Relaxed structures from a DFT study of Sc on Ru's site at the coherent twin boundary on (10-11) in Ru (P63/mmc)

They can include metastable forms and reference structures, such as a clean host or a free molecule. Learned potentials proposed many of the starting structures, and made any amorphous part.

A guest at one site (Ru251Sc), relaxed in r2SCAN:
252
Lattice="0 -9.7272 0 9.465 4.8636 0 0 0 37.0777" pbc="T T T"
Ru 0 -4.648 0.796
Ru 2.704 -4.648 0.796
Ru 5.409 -4.648 0.798
Ru 8.113 -4.646 0.798
Ru 1.352 0.217 0.797
Ru 4.056 0.217 0.798
Ru 6.76 0.216 0.798
Ru 0 -7.267 1.138
Ru 2.704 -7.267 1.138
Ru 1.352 -2.404 1.137
Ru 4.056 -2.404 1.14
Ru 6.762 -2.402 1.136
Ru 5.408 2.462 1.136
Ru 8.113 2.46 1.14
Ru 1.352 -5.772 2.846
Ru 4.057 -5.771 2.843
Ru 6.758 -5.773 2.847
Ru 0 -0.909 2.839
Ru 2.704 -0.909 2.839
Ru 5.411 -0.91 2.847
Ru 8.112 -0.907 2.843
Ru 1.352 -8.393 3.193
Ru 2.707 -3.529 3.186
Ru 5.407 -3.529 3.192
Ru 8.11 -3.531 3.19
Ru 4.06 1.332 3.19
Ru 6.762 1.335 3.192
Ru 9.463 1.334 3.186
Ru 2.707 -6.913 4.908
Ru 5.41 -6.908 4.912
Ru 1.352 -2.043 4.914
Ru 4.057 -2.039 4.908
Ru 6.76 -2.045 4.912
Ru 9.463 -2.05 4.908
Ru 8.113 2.825 4.908
Ru 1.352 -4.656 5.248
Ru 4.049 -4.657 5.234
Ru 6.766 -4.657 5.234
Ru 9.452 -4.672 5.224
Ru 2.717 0.191 5.224
Ru 5.404 0.207 5.234
Ru 8.12 0.206 5.234
Ru 1.352 -8.061 6.894
Ru 0 -3.159 6.939
Ru 2.704 -3.159 6.939
Ru 5.411 -3.17 6.935
Ru 8.124 -3.163 6.941
Ru 4.045 1.7 6.941
Ru 6.758 1.693 6.935
Ru 2.754 -5.722 7.275
Ru 5.414 -5.75 7.324
Ru 1.352 -0.872 7.348
Ru 4.061 -0.889 7.31
Ru 6.755 -0.886 7.324
Ru 9.415 -0.859 7.275
Ru 8.109 3.975 7.31
Sc 1.352 -6.925 9.217
Ru 4.089 -6.945 9.217
Ru 9.457 -4.369 9.217
Ru 4.045 -4.341 9.217
Ru 6.757 -4.328 9.217
Ru 1.352 -4.245 9.217
Ru 2.725 -2.083 9.217
Ru 5.398 -2.082 9.217
Ru 8.08 -2.082 9.217
Ru 2.712 0.494 9.217
Ru 5.412 0.536 9.217
Ru 8.124 0.523 9.217
Ru 6.771 2.781 9.217
Ru 9.444 2.78 9.217
Ru 5.414 -5.75 11.109
Ru 1.352 -0.872 11.085
Ru 4.061 -0.889 11.123
Ru 6.755 -0.886 11.109
Ru 8.109 3.975 11.123
Ru 2.754 -5.722 11.159
Ru 9.415 -0.859 11.159
Ru 1.352 -8.061 11.539
Ru 0 -3.159 11.495
Ru 2.704 -3.159 11.495
Ru 5.411 -3.17 11.499
Ru 8.124 -3.163 11.493
Ru 4.045 1.7 11.493
Ru 6.758 1.693 11.499
Ru 1.352 -4.656 13.185
Ru 4.049 -4.657 13.199
Ru 6.766 -4.657 13.2
Ru 9.452 -4.672 13.21
Ru 2.717 0.191 13.21
Ru 5.404 0.207 13.2
Ru 8.12 0.206 13.199
Ru 2.707 -6.913 13.525
Ru 5.41 -6.908 13.521
Ru 1.352 -2.043 13.52
Ru 4.057 -2.039 13.525
Ru 6.76 -2.045 13.521
Ru 9.463 -2.05 13.525
Ru 8.113 2.825 13.525
Ru 1.352 -8.393 15.24
Ru 2.707 -3.529 15.247
Ru 5.407 -3.529 15.241
Ru 8.11 -3.531 15.243
Ru 4.06 1.332 15.243
Ru 6.762 1.335 15.241
Ru 9.463 1.334 15.247
Ru 1.352 -5.772 15.588
Ru 4.057 -5.771 15.59
Ru 6.758 -5.773 15.587
Ru 0 -0.909 15.594
Ru 2.704 -0.909 15.594
Ru 5.411 -0.91 15.587
Ru 8.112 -0.907 15.59
Ru 0 -7.267 17.295
Ru 2.704 -7.267 17.295
Ru 1.352 -2.404 17.296
Ru 4.056 -2.404 17.293
Ru 6.762 -2.402 17.298
Ru 5.408 2.462 17.298
Ru 8.113 2.46 17.293
Ru 0 -4.648 17.637
Ru 2.704 -4.648 17.637
Ru 5.409 -4.648 17.636
Ru 8.113 -4.646 17.636
Ru 1.352 0.217 17.636
Ru 4.056 0.217 17.636
Ru 6.76 0.216 17.636
Ru 1.352 -6.138 19.349
Ru 4.058 -6.138 19.347
Ru 6.761 -6.137 19.35
Ru 0 -1.275 19.349
Ru 2.704 -1.275 19.349
Ru 5.408 -1.274 19.35
Ru 8.111 -1.275 19.347
Ru -0.001 -8.383 19.69
Ru 1.352 -3.519 19.689
Ru 4.057 -3.519 19.689
Ru 6.76 -3.518 19.691
Ru 2.705 1.344 19.69
Ru 5.409 1.346 19.691
Ru 8.113 1.345 19.689
Ru 0.001 -5.013 21.396
Ru 2.704 -5.013 21.396
Ru 5.408 -5.013 21.396
Ru 8.112 -5.014 21.395
Ru 1.352 -0.15 21.396
Ru 4.057 -0.15 21.395
Ru 6.761 -0.15 21.396
Ru 1.352 -7.255 21.742
Ru 4.056 -7.256 21.741
Ru 0 -2.392 21.742
Ru 2.704 -2.392 21.742
Ru 5.408 -2.392 21.742
Ru 8.113 -2.392 21.741
Ru 6.761 2.471 21.742
Ru 0 -8.742 23.462
Ru 1.352 -3.879 23.461
Ru 4.057 -3.878 23.461
Ru 6.761 -3.878 23.462
Ru 2.704 0.986 23.462
Ru 5.409 0.985 23.462
Ru 8.113 0.985 23.461
Ru 0 -6.125 23.782
Ru 2.705 -6.125 23.782
Ru 5.409 -6.125 23.782
Ru 1.352 -1.261 23.782
Ru 4.056 -1.261 23.782
Ru 6.761 -1.261 23.782
Ru 8.113 3.603 23.782
Ru 1.352 -7.614 25.48
Ru 4.057 -7.614 25.48
Ru 0 -2.75 25.481
Ru 2.704 -2.75 25.481
Ru 5.408 -2.751 25.48
Ru 8.113 -2.751 25.48
Ru 6.761 2.113 25.48
Ru 1.352 -5.036 25.87
Ru 4.056 -5.036 25.87
Ru 6.761 -5.036 25.87
Ru 0 -0.173 25.87
Ru 2.704 -0.173 25.87
Ru 5.409 -0.173 25.87
Ru 8.113 -0.173 25.87
Ru 1.352 -8.706 27.756
Ru 0 -6.466 27.756
Ru 2.704 -6.466 27.756
Ru 5.408 -6.466 27.756
Ru 0 -3.843 27.756
Ru 2.705 -3.843 27.756
Ru 5.409 -3.842 27.756
Ru 8.113 -3.842 27.756
Ru 1.352 -1.603 27.756
Ru 4.056 -1.602 27.756
Ru 6.761 -1.602 27.756
Ru 4.056 1.021 27.756
Ru 6.761 1.021 27.756
Ru 8.113 3.261 27.756
Ru 1.352 -5.036 29.641
Ru 4.056 -5.036 29.641
Ru 6.761 -5.036 29.641
Ru 0 -0.173 29.641
Ru 2.704 -0.173 29.641
Ru 5.409 -0.173 29.641
Ru 8.113 -0.173 29.641
Ru 1.352 -7.614 30.031
Ru 4.057 -7.614 30.031
Ru 0 -2.75 30.031
Ru 2.704 -2.75 30.031
Ru 5.408 -2.751 30.031
Ru 8.113 -2.751 30.031
Ru 6.761 2.113 30.031
Ru 0 -6.125 31.729
Ru 2.705 -6.125 31.729
Ru 5.409 -6.125 31.729
Ru 1.352 -1.261 31.729
Ru 4.056 -1.261 31.729
Ru 6.761 -1.261 31.729
Ru 8.113 3.603 31.729
Ru 0 -8.742 32.05
Ru 4.057 -3.878 32.05
Ru 6.761 -3.878 32.049
Ru 2.704 0.986 32.05
Ru 5.409 0.985 32.049
Ru 8.113 0.985 32.05
Ru 1.352 -3.879 32.05
Ru 1.352 -7.255 33.769
Ru 4.056 -7.256 33.77
Ru 0 -2.392 33.769
Ru 2.704 -2.392 33.769
Ru 5.408 -2.392 33.769
Ru 8.113 -2.392 33.77
Ru 6.761 2.471 33.769
Ru 0.001 -5.013 34.115
Ru 2.704 -5.013 34.115
Ru 5.408 -5.013 34.115
Ru 8.112 -5.014 34.116
Ru 1.352 -0.15 34.115
Ru 4.057 -0.15 34.116
Ru 6.761 -0.15 34.115
Ru -0.001 -8.383 35.821
Ru 1.352 -3.519 35.822
Ru 4.057 -3.519 35.822
Ru 6.76 -3.518 35.82
Ru 2.705 1.344 35.821
Ru 5.409 1.346 35.82
Ru 8.113 1.345 35.822
Ru 1.352 -6.138 36.162
Ru 4.058 -6.138 36.164
Ru 6.761 -6.137 36.162
Ru 0 -1.275 36.162
Ru 2.704 -1.275 36.162
Ru 5.408 -1.274 36.162
Ru 8.111 -1.275 36.164

A guest at one site (Ru251Sc), relaxed in r2SCAN:
252
Lattice="0 -9.7272 0 9.465 4.8636 0 0 0 37.0777" pbc="T T T"
Ru 0 -4.648 0.795
Ru 2.704 -4.648 0.795
Ru 5.409 -4.648 0.795
Ru 8.113 -4.647 0.793
Ru 1.352 0.217 0.795
Ru 4.056 0.217 0.795
Ru 6.76 0.216 0.793
Ru 0 -7.267 1.136
Ru 2.704 -7.265 1.137
Ru 1.353 -2.404 1.136
Ru 4.056 -2.404 1.136
Ru 6.762 -2.404 1.135
Ru 5.408 2.46 1.136
Ru 8.111 2.46 1.135
Ru 1.351 -5.774 2.838
Ru 4.057 -5.774 2.838
Ru 6.76 -5.775 2.845
Ru 2.704 -0.902 2.846
Ru 5.41 -0.91 2.84
Ru 8.113 -0.912 2.845
Ru 9.463 3.954 2.84
Ru 1.351 -8.396 3.187
Ru 2.704 -3.526 3.191
Ru 5.41 -3.534 3.186
Ru 8.11 -3.53 3.187
Ru 4.058 1.332 3.187
Ru 6.764 1.334 3.187
Ru 9.464 1.33 3.186
Ru 2.704 -6.9 4.913
Ru 5.415 -6.907 4.91
Ru 1.35 -2.05 4.893
Ru 4.058 -2.05 4.893
Ru 6.757 -2.045 4.905
Ru 9.459 -2.043 4.91
Ru 8.116 2.818 4.905
Ru -0.001 -9.522 5.225
Ru 1.349 -4.66 5.227
Ru 4.06 -4.66 5.227
Ru 6.767 -4.657 5.233
Ru 2.704 0.205 5.242
Ru 5.409 0.205 5.225
Ru 8.107 0.206 5.233
Ru 1.343 -8.018 6.911
Ru 2.704 -3.159 6.923
Ru 5.412 -3.178 6.94
Ru 8.12 -3.168 6.944
Ru 4.065 1.709 6.911
Ru 6.754 1.695 6.944
Ru 9.462 1.685 6.94
Ru 2.704 -5.761 7.331
Ru 5.411 -5.74 7.319
Ru 1.332 -0.929 7.27
Ru 4.076 -0.929 7.27
Ru 6.759 -0.886 7.321
Ru 9.462 -0.876 7.319
Ru 8.115 3.978 7.321
Ru 1.344 -6.904 9.217
Ru 4.064 -6.904 9.217
Ru 1.327 -4.31 9.217
Ru 4.082 -4.31 9.217
Ru 6.753 -4.301 9.217
Ru 9.407 -4.307 9.217
Ru 0.016 -2.052 9.217
Ru 2.704 -2.134 9.217
Ru 5.392 -2.052 9.217
Ru 8.105 -2.059 9.217
Sc 2.704 0.535 9.217
Ru 5.467 0.556 9.217
Ru 8.121 0.563 9.217
Ru 6.768 2.805 9.217
Ru 2.704 -5.761 11.103
Ru 5.411 -5.74 11.114
Ru 6.759 -0.886 11.113
Ru 9.462 -0.876 11.114
Ru 8.115 3.978 11.113
Ru 1.332 -0.929 11.163
Ru 4.076 -0.929 11.163
Ru 1.343 -8.018 11.522
Ru 2.704 -3.159 11.511
Ru 5.412 -3.178 11.493
Ru 8.12 -3.168 11.489
Ru 4.065 1.709 11.522
Ru 6.754 1.695 11.489
Ru 9.462 1.685 11.493
Ru -0.001 -9.522 13.208
Ru 1.349 -4.66 13.207
Ru 4.06 -4.66 13.207
Ru 6.767 -4.657 13.201
Ru 2.704 0.205 13.192
Ru 5.409 0.205 13.208
Ru 8.107 0.206 13.201
Ru 2.704 -6.9 13.52
Ru 5.415 -6.907 13.523
Ru 1.35 -2.05 13.541
Ru 4.058 -2.05 13.541
Ru 6.757 -2.045 13.529
Ru 9.459 -2.043 13.523
Ru 8.116 2.818 13.529
Ru 1.351 -8.396 15.246
Ru 2.704 -3.526 15.242
Ru 5.41 -3.534 15.248
Ru 8.11 -3.53 15.246
Ru 4.058 1.332 15.246
Ru 6.764 1.334 15.246
Ru 9.464 1.33 15.248
Ru 1.351 -5.774 15.596
Ru 4.057 -5.774 15.596
Ru 6.76 -5.775 15.588
Ru 2.704 -0.902 15.587
Ru 5.41 -0.91 15.593
Ru 8.113 -0.912 15.588
Ru 9.463 3.954 15.593
Ru 0 -7.267 17.297
Ru 2.704 -7.265 17.296
Ru 1.353 -2.404 17.298
Ru 4.056 -2.404 17.298
Ru 6.762 -2.404 17.298
Ru 5.408 2.46 17.297
Ru 8.111 2.46 17.298
Ru 0 -4.648 17.638
Ru 2.704 -4.648 17.638
Ru 5.409 -4.648 17.638
Ru 8.113 -4.647 17.641
Ru 1.352 0.217 17.638
Ru 4.056 0.217 17.638
Ru 6.76 0.216 17.641
Ru 2.704 -1.273 19.349
Ru 1.352 -6.139 19.351
Ru 4.057 -6.139 19.351
Ru 6.761 -6.137 19.351
Ru 0.001 -1.275 19.35
Ru 5.408 -1.275 19.35
Ru 8.113 -1.274 19.351
Ru -0.001 -8.383 19.69
Ru 1.352 -3.519 19.692
Ru 4.056 -3.519 19.692
Ru 6.76 -3.519 19.692
Ru 2.704 1.344 19.692
Ru 5.409 1.344 19.69
Ru 8.113 1.345 19.692
Ru 0 -5.015 21.397
Ru 2.704 -5.013 21.397
Ru 5.408 -5.015 21.397
Ru 8.113 -5.014 21.397
Ru 1.351 -0.151 21.397
Ru 4.057 -0.151 21.397
Ru 6.761 -0.15 21.397
Ru 1.353 -7.256 21.744
Ru 4.056 -7.256 21.744
Ru 0 -2.393 21.743
Ru 2.704 -2.392 21.743
Ru 5.409 -2.393 21.743
Ru 8.113 -2.393 21.744
Ru 6.76 2.471 21.744
Ru 0 -8.742 23.462
Ru 1.352 -3.878 23.462
Ru 4.056 -3.878 23.462
Ru 6.761 -3.878 23.463
Ru 2.704 0.985 23.463
Ru 5.408 0.985 23.462
Ru 8.112 0.985 23.463
Ru 0 -6.125 23.783
Ru 2.704 -6.125 23.783
Ru 5.409 -6.125 23.783
Ru 1.352 -1.261 23.783
Ru 4.056 -1.261 23.783
Ru 6.761 -1.261 23.783
Ru 8.113 3.602 23.783
Ru 1.352 -7.614 25.481
Ru 4.057 -7.614 25.481
Ru 0 -2.751 25.48
Ru 2.704 -2.751 25.481
Ru 5.408 -2.751 25.48
Ru 8.113 -2.751 25.481
Ru 6.761 2.113 25.481
Ru 1.352 -5.036 25.87
Ru 4.056 -5.036 25.87
Ru 6.761 -5.037 25.871
Ru 0 -0.173 25.87
Ru 2.704 -0.173 25.871
Ru 5.409 -0.173 25.87
Ru 8.113 -0.173 25.871
Ru 1.352 -8.706 27.756
Ru 0 -6.466 27.756
Ru 2.704 -6.466 27.756
Ru 5.408 -6.466 27.756
Ru 0 -3.843 27.756
Ru 2.704 -3.843 27.756
Ru 5.408 -3.843 27.756
Ru 8.113 -3.843 27.756
Ru 1.352 -1.603 27.756
Ru 4.056 -1.603 27.756
Ru 6.761 -1.603 27.756
Ru 4.057 1.021 27.756
Ru 6.76 1.021 27.756
Ru 8.112 3.261 27.756
Ru 1.352 -5.036 29.641
Ru 4.056 -5.036 29.641
Ru 6.761 -5.037 29.64
Ru 0 -0.173 29.641
Ru 2.704 -0.173 29.64
Ru 5.409 -0.173 29.641
Ru 8.113 -0.173 29.64
Ru 1.352 -7.614 30.03
Ru 4.057 -7.614 30.03
Ru 0 -2.751 30.031
Ru 2.704 -2.751 30.03
Ru 5.408 -2.751 30.031
Ru 8.113 -2.751 30.03
Ru 6.761 2.113 30.03
Ru 0 -6.125 31.728
Ru 2.704 -6.125 31.728
Ru 5.409 -6.125 31.728
Ru 1.352 -1.261 31.728
Ru 4.056 -1.261 31.728
Ru 6.761 -1.261 31.728
Ru 8.113 3.602 31.728
Ru 0 -8.742 32.049
Ru 1.352 -3.878 32.049
Ru 4.056 -3.878 32.049
Ru 6.761 -3.878 32.049
Ru 2.704 0.985 32.049
Ru 5.408 0.985 32.049
Ru 8.112 0.985 32.049
Ru 1.353 -7.256 33.767
Ru 4.056 -7.256 33.767
Ru 0 -2.393 33.768
Ru 2.704 -2.392 33.768
Ru 5.409 -2.393 33.768
Ru 8.113 -2.393 33.767
Ru 6.76 2.471 33.767
Ru 0 -5.015 34.114
Ru 2.704 -5.013 34.114
Ru 5.408 -5.015 34.114
Ru 8.113 -5.014 34.114
Ru 1.351 -0.151 34.114
Ru 4.057 -0.151 34.114
Ru 6.761 -0.15 34.114
Ru -0.001 -8.383 35.821
Ru 1.352 -3.519 35.82
Ru 4.056 -3.519 35.82
Ru 6.76 -3.519 35.819
Ru 2.704 1.344 35.819
Ru 5.409 1.344 35.821
Ru 8.113 1.345 35.819
Ru 1.352 -6.139 36.16
Ru 4.057 -6.139 36.16
Ru 6.761 -6.137 36.16
Ru 0.001 -1.275 36.161
Ru 2.704 -1.273 36.162
Ru 5.408 -1.275 36.161
Ru 8.113 -1.274 36.16

A guest at one site (Ru251Sc), relaxed in r2SCAN:
252
Lattice="0 -9.7272 0 9.465 4.8636 0 0 0 37.0777" pbc="T T T"
Ru 2.704 -4.648 0.797
Ru 5.41 -4.646 0.792
Ru 8.111 -4.65 0.797
Ru 1.353 0.215 0.791
Ru 4.056 0.215 0.791
Ru 6.763 0.214 0.797
Ru 9.464 0.218 0.792
Ru 2.704 -7.264 1.137
Ru 1.35 -2.404 1.132
Ru 4.058 -2.404 1.132
Ru 6.759 -2.403 1.138
Ru 9.461 -2.403 1.135
Ru 5.413 2.46 1.135
Ru 8.115 2.461 1.138
Ru 1.349 -5.78 2.836
Ru 4.059 -5.78 2.836
Ru 6.762 -5.77 2.845
Ru 2.704 -0.905 2.844
Ru 5.41 -0.901 2.842
Ru 8.111 -0.906 2.845
Ru 9.464 3.963 2.842
Ru 1.342 -8.403 3.184
Ru 0.004 -3.528 3.184
Ru 2.704 -3.522 3.198
Ru 5.405 -3.528 3.184
Ru 8.117 -3.525 3.191
Ru 4.067 1.324 3.184
Ru 6.756 1.339 3.191
Ru 0.009 -6.908 4.925
Ru 2.704 -6.933 4.877
Ru 5.4 -6.908 4.925
Ru 1.348 -2.034 4.913
Ru 4.061 -2.034 4.913
Ru 6.76 -2.046 4.913
Ru 8.113 2.818 4.913
Ru 6.756 -4.662 5.235
Ru 9.46 -4.663 5.223
Ru 1.322 -4.646 5.198
Ru 4.087 -4.646 5.198
Ru 5.414 0.2 5.223
Ru 8.118 0.202 5.235
Ru 2.704 0.222 5.251
Ru 1.331 -8.064 6.94
Ru 0.012 -3.182 6.942
Ru 5.396 -3.182 6.942
Ru 8.103 -3.173 6.938
Ru 2.704 -3.065 6.927
Ru 4.077 1.663 6.94
Ru 6.771 1.691 6.938
Sc 2.704 -5.663 7.306
Ru 5.462 -5.75 7.321
Ru 1.333 -0.876 7.338
Ru 4.075 -0.876 7.338
Ru 6.757 -0.885 7.331
Ru 9.411 -0.886 7.321
Ru 8.116 3.978 7.331
Ru 0.001 -9.188 9.218
Ru 1.352 -6.953 9.232
Ru 4.056 -6.953 9.232
Ru 6.756 -4.32 9.228
Ru 2.704 -2.069 9.225
Ru 5.42 -2.068 9.22
Ru 8.11 -2.085 9.222
Ru 5.407 0.539 9.218
Ru 8.118 0.544 9.228
Ru 2.704 0.563 9.231
Ru 6.763 2.779 9.222
Ru 9.454 2.796 9.22
Ru 1.337 -4.28 9.315
Ru 4.072 -4.28 9.315
Ru 5.412 -5.753 11.116
Ru 2.704 -5.744 11.096
Ru 1.35 -0.89 11.112
Ru 4.059 -0.89 11.112
Ru 6.761 -0.89 11.118
Ru 9.462 -0.89 11.116
Ru 8.113 3.974 11.118
Ru 1.353 -8.042 11.508
Ru 2.704 -3.168 11.496
Ru 5.412 -3.174 11.497
Ru 8.115 -3.171 11.506
Ru 4.056 1.685 11.508
Ru 6.759 1.692 11.506
Ru 9.462 1.69 11.497
Ru 1.351 -4.663 13.203
Ru 4.057 -4.663 13.203
Ru 6.759 -4.663 13.202
Ru 9.462 -4.663 13.204
Ru 2.704 0.21 13.194
Ru 5.412 0.2 13.204
Ru 8.114 0.201 13.202
Ru 0 -6.911 13.524
Ru 2.704 -6.906 13.519
Ru 5.409 -6.911 13.524
Ru 1.351 -2.042 13.528
Ru 4.058 -2.042 13.528
Ru 6.761 -2.045 13.524
Ru 8.112 2.818 13.524
Ru 1.352 -8.394 15.242
Ru 0.001 -3.531 15.242
Ru 2.704 -3.53 15.241
Ru 5.408 -3.531 15.242
Ru 8.112 -3.532 15.243
Ru 4.057 1.333 15.242
Ru 6.761 1.331 15.243
Ru 1.353 -5.774 15.59
Ru 4.056 -5.774 15.59
Ru 6.76 -5.773 15.59
Ru 0.001 -0.909 15.587
Ru 2.704 -0.908 15.584
Ru 5.408 -0.909 15.587
Ru 8.114 -0.909 15.59
Ru 0.001 -7.268 17.295
Ru 2.704 -7.267 17.294
Ru 1.352 -2.406 17.294
Ru 4.057 -2.406 17.294
Ru 6.761 -2.404 17.294
Ru 5.408 2.459 17.295
Ru 8.113 2.459 17.294
Ru -0.001 -4.649 17.635
Ru 2.704 -4.649 17.635
Ru 5.409 -4.649 17.635
Ru 8.113 -4.649 17.636
Ru 1.353 0.215 17.636
Ru 4.056 0.215 17.636
Ru 6.761 0.214 17.636
Ru 1.352 -6.139 19.347
Ru 4.057 -6.139 19.347
Ru 6.761 -6.139 19.348
Ru 0.001 -1.276 19.348
Ru 2.704 -1.275 19.347
Ru 5.408 -1.276 19.348
Ru 8.113 -1.276 19.348
Ru 0 -8.384 19.688
Ru 1.353 -3.52 19.689
Ru 4.056 -3.52 19.689
Ru 6.76 -3.52 19.689
Ru 2.704 1.343 19.688
Ru 5.409 1.343 19.688
Ru 8.113 1.344 19.689
Ru 0 -5.015 21.394
Ru 2.704 -5.015 21.394
Ru 5.408 -5.015 21.394
Ru 8.113 -5.015 21.394
Ru 1.352 -0.152 21.394
Ru 4.057 -0.152 21.394
Ru 6.761 -0.151 21.394
Ru 1.352 -7.257 21.741
Ru 4.056 -7.257 21.741
Ru 0 -2.393 21.74
Ru 2.704 -2.394 21.74
Ru 5.409 -2.393 21.74
Ru 8.113 -2.393 21.741
Ru 6.76 2.47 21.741
Ru 0 -8.743 23.46
Ru 1.352 -3.879 23.46
Ru 4.056 -3.879 23.46
Ru 6.761 -3.879 23.46
Ru 2.704 0.985 23.46
Ru 5.408 0.984 23.46
Ru 8.113 0.984 23.46
Ru 0 -6.126 23.78
Ru 2.704 -6.126 23.78
Ru 5.409 -6.126 23.78
Ru 1.352 -1.261 23.781
Ru 4.056 -1.261 23.781
Ru 6.76 -1.262 23.78
Ru 8.113 3.602 23.78
Ru 1.352 -7.615 25.478
Ru 4.056 -7.615 25.478
Ru 0 -2.752 25.478
Ru 2.704 -2.752 25.479
Ru 5.408 -2.752 25.478
Ru 8.113 -2.752 25.478
Ru 6.761 2.112 25.478
Ru 1.352 -5.037 25.869
Ru 4.056 -5.037 25.869
Ru 6.76 -5.037 25.869
Ru 0 -0.174 25.869
Ru 2.704 -0.174 25.868
Ru 5.409 -0.174 25.869
Ru 8.113 -0.174 25.869
Ru 1.352 -8.707 27.754
Ru 0 -6.467 27.753
Ru 2.704 -6.467 27.755
Ru 5.408 -6.467 27.753
Ru 0 -3.843 27.754
Ru 2.704 -3.843 27.754
Ru 5.408 -3.843 27.754
Ru 8.113 -3.843 27.754
Ru 1.352 -1.603 27.753
Ru 4.057 -1.603 27.753
Ru 6.761 -1.603 27.754
Ru 4.057 1.02 27.754
Ru 6.761 1.02 27.754
Ru 8.113 3.26 27.754
Ru 1.352 -5.037 29.639
Ru 4.056 -5.037 29.639
Ru 6.761 -5.037 29.639
Ru 0 -0.173 29.639
Ru 2.704 -0.173 29.638
Ru 5.409 -0.173 29.639
Ru 8.113 -0.174 29.639
Ru 1.352 -7.615 30.029
Ru 4.056 -7.615 30.029
Ru 0 -2.752 30.029
Ru 2.704 -2.752 30.029
Ru 5.409 -2.752 30.029
Ru 8.113 -2.752 30.029
Ru 6.76 2.112 30.029
Ru 0 -6.125 31.727
Ru 2.704 -6.125 31.727
Ru 5.408 -6.125 31.727
Ru 1.352 -1.261 31.727
Ru 4.057 -1.261 31.727
Ru 6.761 -1.262 31.726
Ru 8.113 3.602 31.726
Ru 0 -8.742 32.048
Ru 1.353 -3.879 32.047
Ru 4.056 -3.879 32.047
Ru 6.761 -3.879 32.047
Ru 2.704 0.985 32.047
Ru 5.409 0.985 32.048
Ru 8.113 0.985 32.047
Ru 1.352 -7.257 33.767
Ru 4.057 -7.257 33.767
Ru 0 -2.392 33.768
Ru 2.704 -2.392 33.766
Ru 5.409 -2.392 33.768
Ru 8.113 -2.392 33.766
Ru 6.761 2.471 33.766
Ru 2.704 -5.013 34.112
Ru 5.41 -5.015 34.114
Ru 8.113 -5.014 34.112
Ru 1.352 -0.151 34.113
Ru 4.057 -0.151 34.113
Ru 6.761 -0.15 34.112
Ru 9.464 -0.151 34.114
Ru 0 -8.382 35.82
Ru 1.352 -3.52 35.818
Ru 4.056 -3.52 35.818
Ru 6.762 -3.519 35.819
Ru 2.704 1.344 35.818
Ru 5.409 1.345 35.82
Ru 8.112 1.344 35.819
Ru 1.352 -6.139 36.161
Ru 4.056 -6.139 36.161
Ru 6.76 -6.137 36.158
Ru 0 -1.276 36.162
Ru 2.704 -1.276 36.158
Ru 5.408 -1.276 36.162
Ru 8.114 -1.274 36.158
